Relaxed structures from a DFT study of these cases:
- an O vacancy near the interface of amorphous Al2O3 on amorphous In3GaZn2O8
- an O vacancy with added H near the interface of amorphous Al2O3 on amorphous In3GaZn2O8

They can include metastable forms and reference structures, such as a clean host or a free molecule. Learned potentials proposed many of the starting structures, and made any amorphous part.

A periodic cell (Al52Ga10HIn30O157Zn20, charge +1), relaxed in r2SCAN:
270
Lattice="11 0 0 0 11 0 0 0 26.1985" pbc="T T T"
O 7.528 9.479 0.245
O 0.326 10.068 0.202
In 8.238 3.515 0.408
In 2.556 3.753 0.647
O 5.538 7.169 0.633
Zn 6.914 0.242 0.799
Zn 3.58 0.345 0.759
O 9.218 5.183 1.019
Ga 5.731 5.278 1.057
In 3.459 7.456 1.092
O 1.306 7.728 1.147
In 9.38 9.1 1.088
O 5.969 3.188 1.158
O 3.854 5.219 1.426
In 0.089 6.019 1.42
Zn 0.051 2.418 1.621
O 9.183 2.235 1.72
O 3.268 9.679 1.73
O 3.296 2.034 1.913
Zn 1.331 9.707 1.952
O 1.035 3.985 2.267
O 5.861 0.109 2.438
O 9.449 7.487 2.424
O 0.868 0.79 2.568
O 8.866 10.505 2.596
Zn 8.461 5.721 2.729
In 5.336 2.118 2.808
O 6.523 5.634 2.773
O 3.934 7.271 3.158
Zn 4.139 5.192 3.425
Ga 10.341 0.09 3.519
Ga 2.353 1.527 3.471
Zn 8.882 2.719 3.546
O 0.581 6.512 3.627
O 0.261 9.436 3.644
In 4.298 9.457 3.553
O 7.167 1.964 3.955
O 9.45 4.499 4.027
Ga 10.205 7.735 4.134
O 4.714 3.524 4.231
O 6.158 8.928 4.23
In 7.283 10.695 4.161
O 3.582 0.377 4.282
In 0.66 4.439 4.324
Zn 2.326 7.124 4.297
O 10.039 1.485 4.631
In 6.435 6.892 4.589
O 2.67 5.29 4.839
O 1.782 2.572 4.881
O 8.555 7.126 5.039
O 2.979 8.716 5.232
Zn 1.206 9.478 5.379
O 8.848 10.144 5.61
In 6.344 2.87 5.651
O 6.869 4.984 5.697
O 10.865 8.096 5.917
O 6.398 0.494 6.03
Zn 4.356 0.483 6.053
In 8.976 4.999 6.072
In 3.183 3.853 6.162
O 0.121 4.831 6.328
O 5.204 6.941 6.307
In 9.144 1.025 6.5
Zn 1.195 1.57 6.501
O 4.549 2.352 6.638
O 8.159 2.953 6.793
In 8.892 8.406 6.882
O 1.246 10.646 6.865
Zn 0.418 6.564 7.067
In 3.91 8.262 7.133
Zn 5.888 5.466 7.331
O 10.641 1.91 7.532
O 4.338 10.306 7.641
O 2.143 2.834 7.725
O 9.384 6.428 7.677
O 1.812 7.761 7.878
O 4.206 4.694 8.091
O 7.197 8.754 8.069
In 6.458 10.767 8.056
Ga 0.943 9.468 8.214
O 8.382 0.563 8.456
In 4.013 2.536 8.714
O 10.195 9.148 8.806
In 7.814 2.776 8.894
O 6.867 4.816 8.944
O 5.967 1.716 8.976
In 0.397 3.006 9.053
Zn 8.666 5.613 9.269
O 4.383 8.034 9.263
O 9.507 3.88 9.76
Zn 2.329 7.526 9.817
O 1.816 9.674 9.843
In 3.95 10.12 9.869
O 3.257 1.095 10.034
In 4.87 5.195 10.043
In 6.574 8.158 9.978
In 9.275 0.113 10.263
Ga 10.178 8.054 10.347
O 6.066 10.199 10.297
O 10.86 1.397 10.448
O 1.802 3.671 10.421
O 8.531 7.184 10.469
O 0.574 6.925 10.624
Zn 1.491 0.449 10.672
O 4.63 3.264 10.765
O 7.996 1.752 10.938
Zn 6 1.733 10.986
O 3.228 6.277 11.044
O 6.032 6.461 11.197
Ga 3.014 2.723 11.597
O 9.881 9.503 11.56
In 1.464 5.279 11.74
In 9.348 3.053 11.876
O 3.708 9.467 11.991
Zn 7.888 6.327 12.179
In 4.476 7.421 12.336
O 2.123 1.262 12.358
O 10.793 4.375 12.618
Zn 5.54 10.318 12.605
O 5.298 1.196 12.697
O 7.943 4.485 12.702
O 6.234 8.538 12.674
O 2.826 4.066 12.888
O 10.034 1.488 13.283
Ga 9.925 8.894 13.323
O 8.687 7.514 13.548
Ga 0.849 1.392 13.626
In 2.431 9.411 13.62
O 0.605 8.217 13.751
O 3.343 7.495 14.022
Ga 5.897 1.868 14.278
O 5.616 3.719 14.328
Al 7.412 4.115 14.341
Al 10.992 4.217 14.342
O 7.679 2.34 14.545
Zn 3.793 4.293 14.464
In 7.119 8.521 14.557
O 6.379 10.485 14.625
O 1.247 10.857 14.553
O 0.878 2.785 14.807
O 1.125 5.478 14.764
O 9.424 9.919 14.81
Al 0.73 7.138 15.141
In 9.189 1.07 15.214
O 9.468 4.414 15.247
O 7.227 5.593 15.43
O 3.101 9.413 15.683
H 5.293 1.397 15.811
O 3.982 5.77 15.881
O 10.138 7.259 15.94
Al 3.641 7.657 15.863
O 5.608 7.692 15.908
Al 8.914 5.948 16.028
O 2.847 3.583 16.287
Al 9.72 8.992 16.34
Al 1.82 10.497 16.252
Al 6.216 10.98 16.273
Al 2.059 5.257 16.412
Al 5.704 5.907 16.416
O 1.906 7.084 16.453
Al 1.175 2.599 16.59
O 8.019 8.553 16.606
O 7.832 0.415 16.8
O 10.347 2.026 16.766
O 2.066 1.11 16.855
O 0.276 9.71 16.922
O 0.535 4.323 17.113
Al 9.705 3.614 17.332
O 5.565 4.364 17.444
O 5.466 9.858 17.376
Al 6.51 8.297 17.502
O 8.852 5.212 17.64
Al 3.93 3.779 17.68
O 7.943 2.94 17.774
O 3.931 7.739 17.866
O 6.637 6.496 17.963
Al 7.205 4.513 18.162
O 2.578 10.235 18.198
Al 7.85 1.287 18.339
O 2.667 5.144 18.298
Al 4.074 9.399 18.358
O 4.081 2.284 18.55
Al 2.497 1.118 18.697
O 1.373 2.565 18.711
Al 0.827 9.616 18.663
Al 2.687 6.912 18.819
Al 1.026 4.345 19.037
O 6.375 0.675 19.123
O 1.33 7.989 19.134
O 10.146 3.503 19.166
O 6.809 8.62 19.25
O 10.139 9.114 19.255
O 9.26 0.9 19.352
O 0.063 5.779 19.424
O 0.764 0.226 19.516
Al 10.819 1.853 19.491
Al 7.202 6.887 19.704
O 7.464 4.79 19.899
Al 9.405 5.071 19.907
Al 10.657 7.462 19.893
Al 5.022 1.632 19.969
O 8.92 6.848 20.008
O 4.492 9.39 20.135
Al 9.425 10.365 20.247
Al 6.326 10.057 20.297
O 3.323 0.883 20.351
O 3.4 6.753 20.444
O 1.834 4.291 20.821
O 5.906 6.451 20.862
O 5.882 2.892 20.971
O 7.921 10.266 21.069
O 0.414 1.926 21.22
Al 6.111 4.694 21.329
Al 4.768 7.796 21.255
Al 0.911 0.212 21.449
O 5.52 0.429 21.371
O 2.042 9.846 21.526
Al 3.756 10.518 21.469
O 9.803 4.68 21.6
Al 2.898 5.513 21.585
O 0.097 7.475 21.611
O 10.37 10.425 21.715
O 6.101 8.84 21.956
Al 1.338 3.116 22.054
O 4.321 4.62 22.188
Al 6.471 1.722 22.306
Al 1.649 8.176 22.373
Al 0.052 5.788 22.503
O 3.567 8.238 22.553
O 8.137 2.318 22.682
O 1.83 6.304 22.742
Al 7.497 9.606 22.654
O 7.149 4.888 22.834
O 2.735 2.439 22.975
Al 8.791 4.128 22.962
O 0.594 4.057 23.302
O 3.935 10.921 23.279
O 0.98 0.449 23.4
Al 10.394 10.01 23.415
Al 4.101 3.443 23.507
O 8.921 8.915 23.459
O 6.971 0.108 23.558
O 5.547 2.427 23.683
O 9.766 5.905 23.753
O 0.696 8.824 23.848
Al 2.612 0.886 23.86
O 4.944 6.419 24.11
Al 4.087 7.894 24.195
Al 8.52 1.536 24.256
Al 6.503 5.766 24.251
Al 5.362 10.8 24.343
Al 9.188 7.395 24.415
O 9.797 0.333 24.553
O 9.312 3.372 24.591
O 7.497 7.125 24.847
O 5.327 9.092 24.806
Al 0.048 3.845 24.949
O 3.964 3.399 25.293
O 2.76 8.04 25.33
Al 0.495 0.605 25.353
O 2.315 0.621 25.536
O 7.428 1.794 25.649
Al 5.65 2.598 25.589
O 6.558 4.605 25.587
Al 0.968 8.412 25.615
O 5.151 0.769 25.821
O 10.211 7.777 25.793
Al 6.493 8.221 25.83
O 0.421 2.328 25.853
O 0.99 4.951 25.956

A periodic cell (Al52Ga10HIn30O157Zn20, charge +3), relaxed in r2SCAN:
270
Lattice="11 0 0 0 11 0 0 0 26.1985" pbc="T T T"
O 0.336 10.019 0.223
O 7.536 9.424 0.272
In 8.217 3.492 0.41
O 5.424 7.064 0.384
In 2.549 3.695 0.617
Zn 6.944 0.217 0.779
Zn 3.634 0.3 0.757
Ga 5.699 5.229 0.987
O 9.182 5.176 0.967
O 6.008 3.2 1.114
In 3.43 7.399 1.143
In 9.407 9.085 1.1
O 1.3 7.694 1.196
O 3.836 5.166 1.408
In 0.075 5.979 1.438
Zn 0.06 2.389 1.636
O 9.194 2.216 1.692
O 3.281 9.637 1.726
O 3.308 2.012 1.876
Zn 1.347 9.699 1.965
O 1.027 3.96 2.278
O 5.859 0.11 2.395
O 9.45 7.453 2.406
O 0.878 0.763 2.57
O 8.866 10.515 2.568
O 6.502 5.676 2.677
Zn 8.436 5.714 2.691
In 5.346 2.116 2.763
O 3.996 7.229 3.169
Ga 2.36 1.529 3.445
Zn 4.136 5.158 3.4
Ga 10.331 0.081 3.527
Zn 8.901 2.731 3.514
In 4.309 9.469 3.541
O 0.579 6.491 3.641
O 0.232 9.415 3.614
O 7.181 1.974 3.903
O 9.441 4.517 4.002
Ga 10.199 7.716 4.11
In 7.285 10.712 4.12
O 3.604 0.392 4.247
O 4.723 3.504 4.194
O 6.167 8.945 4.207
In 0.652 4.419 4.335
Zn 2.337 7.102 4.269
In 6.395 6.896 4.53
O 10.065 1.517 4.608
O 2.666 5.276 4.816
O 1.798 2.565 4.865
O 8.527 7.134 4.998
O 2.967 8.715 5.169
Zn 1.19 9.462 5.329
O 8.876 10.184 5.544
In 6.372 2.884 5.601
O 6.848 4.996 5.659
O 10.841 8.102 5.896
Zn 4.364 0.531 6.006
O 6.412 0.53 5.987
In 8.955 5.045 6.037
In 3.208 3.851 6.124
O 5.185 6.954 6.259
O 0.096 4.814 6.353
In 9.157 1.056 6.467
Zn 1.221 1.542 6.468
O 4.593 2.385 6.623
O 8.191 2.992 6.763
In 8.861 8.435 6.795
O 1.288 10.628 6.799
Zn 0.392 6.574 7.052
In 3.883 8.284 7.059
Zn 5.869 5.486 7.293
O 10.691 1.774 7.581
O 9.357 6.486 7.639
O 4.329 10.346 7.586
O 2.171 2.829 7.674
O 1.77 7.801 7.846
O 7.168 8.812 7.954
In 6.444 10.83 8.013
O 4.21 4.723 8.086
Ga 0.889 9.504 8.162
O 8.363 0.601 8.41
In 4.049 2.588 8.685
In 7.822 2.824 8.85
O 10.156 9.251 8.84
In 0.42 3.08 8.939
O 6.859 4.901 8.946
O 5.98 1.749 8.986
Zn 8.678 5.683 9.247
O 4.353 8.046 9.16
O 9.546 3.952 9.654
In 3.873 10.16 9.736
Zn 2.322 7.57 9.757
In 6.544 8.135 9.796
O 1.766 9.775 9.774
O 3.246 1.179 10.041
In 4.883 5.271 10.036
In 9.327 0.144 10.175
O 5.991 10.141 10.232
O 1.804 3.753 10.325
Ga 10.164 8.13 10.375
O 10.842 1.516 10.492
O 8.517 7.245 10.456
O 0.579 7.013 10.607
Zn 1.463 0.506 10.667
O 4.667 3.329 10.746
O 8.057 1.826 10.873
Zn 6.091 1.943 11.013
O 3.251 6.351 10.991
O 6.019 6.619 11.22
Ga 2.985 2.752 11.459
O 9.845 9.555 11.606
In 9.484 3.111 11.72
In 1.507 5.361 11.666
O 3.584 9.498 11.881
Zn 7.839 6.428 12.19
Zn 5.421 10.387 12.192
In 4.451 7.509 12.34
O 2.095 1.34 12.356
O 10.887 4.43 12.573
O 7.964 4.51 12.575
O 5.542 1.177 12.682
O 2.915 4.12 12.749
O 6.052 8.779 12.92
O 10.006 1.711 13.369
Ga 9.815 8.907 13.38
Ga 0.811 1.438 13.623
O 8.503 7.593 13.632
In 2.328 9.419 13.573
O 0.483 8.259 13.84
O 3.248 7.524 13.947
Al 7.883 4.212 14.282
Al 0.102 4.329 14.298
Ga 6.007 1.506 14.4
Zn 3.133 3.49 14.444
O 1.148 10.895 14.532
O 7.555 2.526 14.646
In 7.009 8.822 14.679
O 1.075 2.898 14.758
O 9.215 9.989 14.8
O 1.081 5.605 14.907
O 9.496 4.612 15.019
In 9.133 1.169 15.212
O 4.659 2.442 15.179
O 7.179 5.551 15.296
Al 0.595 7.261 15.311
O 6.543 10.987 15.317
O 3.071 9.473 15.601
Al 3.577 7.684 15.747
O 3.92 5.827 15.923
Al 8.86 6.064 15.949
O 5.525 7.696 15.873
O 9.929 7.489 16.05
Al 1.766 10.506 16.222
Al 5.644 5.851 16.302
O 2.783 3.648 16.447
O 1.904 7.264 16.477
Al 9.497 9.326 16.513
O 10.385 2.167 16.642
Al 1.18 2.679 16.648
Al 2.195 5.411 16.574
Al 4.418 3.124 16.768
O 7.666 8.896 16.776
O 2.006 1.126 16.863
O 0.222 9.771 16.939
O 8.601 0.158 17.088
Al 6.841 10.633 17.054
O 5.696 4.205 17.181
O 0.521 4.358 17.175
Al 9.806 3.695 17.403
O 8.855 5.234 17.497
O 5.35 9.854 17.533
H 4.635 1.043 17.559
O 8.081 2.933 17.65
Al 6.092 8.127 17.605
O 6.582 6.37 17.883
O 4.378 1.845 18.049
Al 7.253 4.489 18.017
O 4.065 7.735 18.042
O 2.508 10.194 18.158
Al 8.246 1.379 18.364
O 2.501 5.383 18.401
Al 3.992 9.408 18.505
O 6.621 0.751 18.632
Al 2.348 1.003 18.708
Al 0.803 9.578 18.664
O 1.417 2.58 18.784
Al 1.118 4.431 19.058
Al 2.801 6.963 19.052
O 10.118 3.476 19.208
O 1.379 8.014 19.273
O 6.702 8.42 19.282
O 10.129 9.094 19.267
O 0.012 5.754 19.491
O 0.795 0.231 19.552
O 9.34 0.952 19.634
Al 10.886 1.906 19.633
Al 7.187 6.734 19.686
Al 5.276 1.446 19.791
O 7.497 4.717 19.786
Al 9.414 5.036 19.99
Al 10.651 7.432 19.951
O 3.519 0.902 20.144
O 8.893 6.804 20.063
O 4.462 9.391 20.208
Al 9.419 10.303 20.316
Al 6.262 9.614 20.514
O 3.477 6.712 20.682
O 5.975 2.764 20.841
O 1.813 4.255 20.878
O 5.962 6.288 20.905
O 7.922 9.987 21.059
O 5.75 0.32 21.156
O 0.422 1.891 21.327
Al 6.158 4.542 21.272
Al 3.743 10.518 21.395
Al 0.849 0.182 21.548
O 2.048 9.917 21.534
O 9.835 4.614 21.651
Al 2.893 5.406 21.67
O 0.105 7.441 21.672
Al 4.857 7.402 21.805
O 10.338 10.363 21.792
Al 1.347 3.089 22.116
O 6.128 8.683 22.092
Al 6.566 1.605 22.247
O 4.34 4.471 22.19
Al 1.672 8.137 22.422
Al 0.072 5.749 22.557
O 8.197 2.252 22.681
O 3.497 8.326 22.674
Al 7.562 9.498 22.723
O 7.172 4.78 22.793
O 1.844 6.255 22.81
O 2.723 2.315 22.953
Al 8.821 4.072 22.998
O 4.032 10.957 23.169
O 0.629 4.027 23.361
O 7.003 0.036 23.504
O 0.96 0.377 23.459
Al 4.12 3.267 23.458
Al 10.414 9.951 23.501
O 5.582 2.292 23.607
O 5.064 6.625 23.585
O 8.963 8.846 23.55
Al 2.628 0.761 23.84
O 9.754 5.826 23.791
O 0.73 8.779 23.896
Al 6.49 5.751 24.128
Al 8.587 1.524 24.279
Al 4.078 7.948 24.274
Al 5.401 10.822 24.314
Al 9.194 7.309 24.476
O 9.811 0.289 24.621
O 9.347 3.304 24.619
O 7.471 7.079 24.82
O 5.326 9.124 24.842
Al 0.069 3.805 24.992
O 3.975 3.331 25.235
Al 0.538 0.555 25.39
O 2.762 7.93 25.389
O 2.367 0.488 25.517
Al 5.675 2.583 25.538
O 6.441 4.576 25.452
O 7.439 1.772 25.623
Al 0.976 8.348 25.658
O 5.176 0.763 25.802
O 10.227 7.711 25.831
Al 6.502 8.202 25.819
O 0.52 2.289 25.875
O 0.992 4.931 25.981

A periodic cell (Al52Ga10HIn30O157Zn20, net moment 1 μB), relaxed in r2SCAN:
270
Lattice="11 0 0 0 11 0 0 0 26.1985" pbc="T T T"
O 0.339 10.054 0.208
O 7.546 9.461 0.253
In 8.211 3.526 0.399
O 5.42 7.115 0.365
In 2.544 3.706 0.63
Zn 6.958 0.245 0.79
Zn 3.626 0.314 0.754
O 9.177 5.208 0.951
Ga 5.691 5.269 0.976
O 6.013 3.222 1.099
In 3.421 7.432 1.117
In 9.405 9.102 1.1
O 1.292 7.72 1.156
O 3.831 5.195 1.393
In 0.07 6.003 1.424
Zn 0.042 2.37 1.639
O 9.171 2.237 1.68
O 3.271 9.652 1.719
O 3.291 2.012 1.885
Zn 1.337 9.728 1.971
O 1.018 3.948 2.254
O 5.851 0.121 2.381
O 9.444 7.47 2.399
O 0.862 0.766 2.584
O 6.5 5.703 2.65
O 8.857 10.528 2.564
In 5.349 2.125 2.748
Zn 8.435 5.72 2.694
O 3.942 7.242 3.149
Zn 4.131 5.171 3.41
Ga 2.349 1.533 3.475
Zn 8.869 2.718 3.519
Ga 10.311 0.067 3.56
O 0.566 6.483 3.597
O 0.233 9.414 3.626
In 4.268 9.445 3.567
O 7.16 1.96 3.919
O 9.422 4.507 3.981
Ga 10.195 7.707 4.113
In 7.256 10.707 4.135
O 4.727 3.506 4.156
O 6.153 8.925 4.17
O 3.558 0.359 4.263
In 0.639 4.406 4.305
Zn 2.306 7.093 4.284
In 6.411 6.885 4.548
O 10.046 1.521 4.608
O 2.653 5.261 4.803
O 1.774 2.563 4.895
O 8.535 7.125 4.996
O 2.923 8.7 5.195
Zn 1.166 9.482 5.377
O 8.869 10.18 5.537
In 6.297 2.869 5.611
O 6.843 4.986 5.647
O 10.845 8.075 5.892
Zn 4.309 0.501 6.039
O 6.349 0.501 5.985
In 8.947 4.985 6.048
In 3.105 3.907 6.232
O 5.128 6.89 6.218
O 0.096 4.832 6.288
In 9.15 1.052 6.481
Zn 1.159 1.593 6.541
O 4.492 2.378 6.605
O 8.112 2.958 6.752
In 8.882 8.408 6.819
O 1.144 10.652 6.861
Zn 0.367 6.545 7.079
In 3.852 8.202 7.086
Zn 5.859 5.467 7.298
O 10.595 1.997 7.54
O 4.308 10.257 7.577
O 9.344 6.417 7.656
O 2.101 2.839 7.771
O 1.752 7.745 7.877
O 7.149 8.747 7.918
In 6.431 10.767 8.003
O 4.16 4.71 8.067
Ga 0.878 9.455 8.208
O 8.353 0.556 8.407
In 3.996 2.537 8.703
O 10.129 9.141 8.806
O 5.954 1.712 8.943
In 7.799 2.78 8.857
O 6.8 4.876 8.94
In 0.362 3.019 9.137
O 4.378 7.923 9.166
Zn 8.65 5.591 9.272
In 3.89 10.043 9.749
O 9.433 3.853 9.763
Zn 2.212 7.501 9.835
In 6.546 8.04 9.779
O 1.768 9.641 9.823
O 3.278 1.035 9.965
In 4.769 5.288 10.033
In 9.277 0.077 10.202
O 6.022 10.062 10.213
O 10.876 1.332 10.417
O 1.785 3.779 10.446
Ga 10.103 8.046 10.363
O 8.466 7.16 10.466
Zn 1.534 0.448 10.675
O 4.598 3.308 10.719
O 0.48 6.904 10.655
O 7.967 1.695 10.918
Zn 5.974 1.847 10.941
O 3.167 6.345 11.077
O 5.981 6.545 11.247
Ga 2.977 2.831 11.587
O 9.796 9.489 11.559
In 1.398 5.359 11.903
O 3.645 9.466 11.911
In 9.214 2.967 11.952
Zn 5.517 10.307 12.205
O 2.164 1.328 12.334
Zn 7.804 6.399 12.26
In 4.462 7.477 12.371
O 10.793 4.066 12.53
O 5.421 1.124 12.611
O 7.843 4.508 12.734
O 2.921 4.147 12.874
O 6.125 8.698 12.94
O 10.095 1.423 13.349
Ga 9.867 8.906 13.331
Ga 0.911 1.471 13.632
O 8.571 7.59 13.621
In 2.472 9.494 13.65
O 0.598 8.423 13.773
O 3.339 7.558 14.039
O 0.926 5.709 14.067
Ga 6.085 1.587 14.232
Al 7.259 4.045 14.325
Al 0.031 4.238 14.251
O 7.789 2.336 14.474
O 5.555 3.42 14.457
Zn 3.791 4.225 14.49
O 1.355 10.977 14.61
In 7.087 8.884 14.712
O 1.04 2.899 14.793
O 9.316 9.931 14.825
Al 0.76 7.14 14.995
O 6.242 10.927 15.105
In 9.293 1.104 15.285
O 9.647 4.457 15.326
O 7.237 5.508 15.413
O 3.096 9.407 15.749
O 4.055 5.77 15.888
Al 8.944 6.008 15.934
O 10.186 7.307 15.867
Al 3.642 7.659 15.867
O 5.627 7.711 15.967
O 1.931 6.936 16.271
Al 9.741 9.001 16.346
Al 1.856 10.533 16.304
H 5.25 1.654 16.356
O 3.046 3.551 16.353
Al 5.744 5.881 16.427
Al 1.304 2.651 16.585
Al 2.408 5.261 16.747
O 8.04 8.531 16.668
O 10.502 2.097 16.766
Al 6.292 0.279 16.894
O 8.106 0.386 16.918
O 2.141 1.143 16.917
O 0.29 9.741 16.951
Al 4.528 2.963 17.142
O 0.744 4.375 17.074
Al 9.875 3.764 17.207
O 5.724 4.226 17.325
Al 6.508 8.26 17.541
O 5.522 9.841 17.544
O 8.158 3.039 17.576
O 8.948 5.342 17.591
O 3.887 7.733 17.925
Al 7.338 4.54 18.05
O 6.633 6.415 17.967
Al 8.095 1.472 18.304
O 2.582 10.242 18.25
Al 4.075 9.387 18.418
O 2.606 5.336 18.512
O 6.402 1.083 18.64
O 4.063 2.154 18.593
Al 0.853 9.62 18.699
Al 2.513 1.126 18.789
O 1.431 2.604 18.808
O 10.199 3.554 19.106
Al 1.128 4.408 19.082
Al 2.788 6.976 19.088
O 1.374 8.013 19.245
O 6.802 8.483 19.294
O 10.17 9.12 19.289
O 0.763 0.258 19.533
O 9.286 0.988 19.488
Al 10.868 1.926 19.504
O 0.08 5.792 19.479
Al 7.225 6.782 19.706
O 7.534 4.717 19.83
Al 5.1 1.556 19.921
Al 9.461 5.059 19.907
Al 10.664 7.461 19.935
O 8.93 6.821 20.059
O 4.494 9.373 20.168
Al 9.428 10.375 20.251
O 3.365 0.8 20.455
Al 6.279 9.707 20.485
O 3.49 6.753 20.71
O 1.813 4.307 20.92
O 5.989 6.333 20.908
O 5.917 2.843 20.958
O 7.949 10.042 21.032
O 5.822 0.386 21.136
O 0.383 1.94 21.259
Al 6.203 4.589 21.271
Al 0.865 0.227 21.442
O 1.891 9.786 21.487
Al 3.615 10.288 21.467
O 9.842 4.642 21.608
Al 2.904 5.443 21.706
O 0.086 7.44 21.666
Al 4.891 7.461 21.773
O 10.313 10.474 21.755
Al 1.317 3.099 22.096
O 6.15 8.748 22.071
Al 6.569 1.657 22.232
O 4.341 4.545 22.262
Al 1.62 8.157 22.405
Al 0.07 5.763 22.522
O 3.526 8.461 22.608
O 8.194 2.312 22.676
Al 7.587 9.566 22.686
O 7.181 4.841 22.806
O 1.852 6.319 22.829
O 2.703 2.386 22.984
Al 8.835 4.13 22.979
O 4.01 10.957 23.173
O 0.609 4.058 23.348
O 0.988 0.404 23.396
Al 10.435 10.024 23.44
O 7.036 0.085 23.509
Al 4.123 3.298 23.471
O 8.981 8.903 23.517
O 5.563 2.276 23.634
O 5.057 6.721 23.562
Al 2.633 0.817 23.818
O 9.743 5.868 23.753
O 0.711 8.819 23.881
Al 6.469 5.812 24.119
Al 4.079 8.056 24.234
Al 8.579 1.557 24.257
Al 5.409 10.899 24.29
Al 9.196 7.362 24.435
O 9.834 0.345 24.586
O 9.343 3.349 24.612
O 7.47 7.136 24.792
O 5.337 9.193 24.825
Al 0.068 3.828 24.986
O 3.975 3.352 25.25
O 2.762 8.003 25.348
Al 0.543 0.584 25.37
O 6.418 4.636 25.443
O 2.365 0.529 25.496
Al 5.666 2.596 25.548
O 7.441 1.803 25.612
Al 0.964 8.393 25.637
O 5.174 0.787 25.811
O 10.216 7.746 25.807
Al 6.499 8.253 25.798
O 0.51 2.312 25.866
O 0.993 4.954 25.97
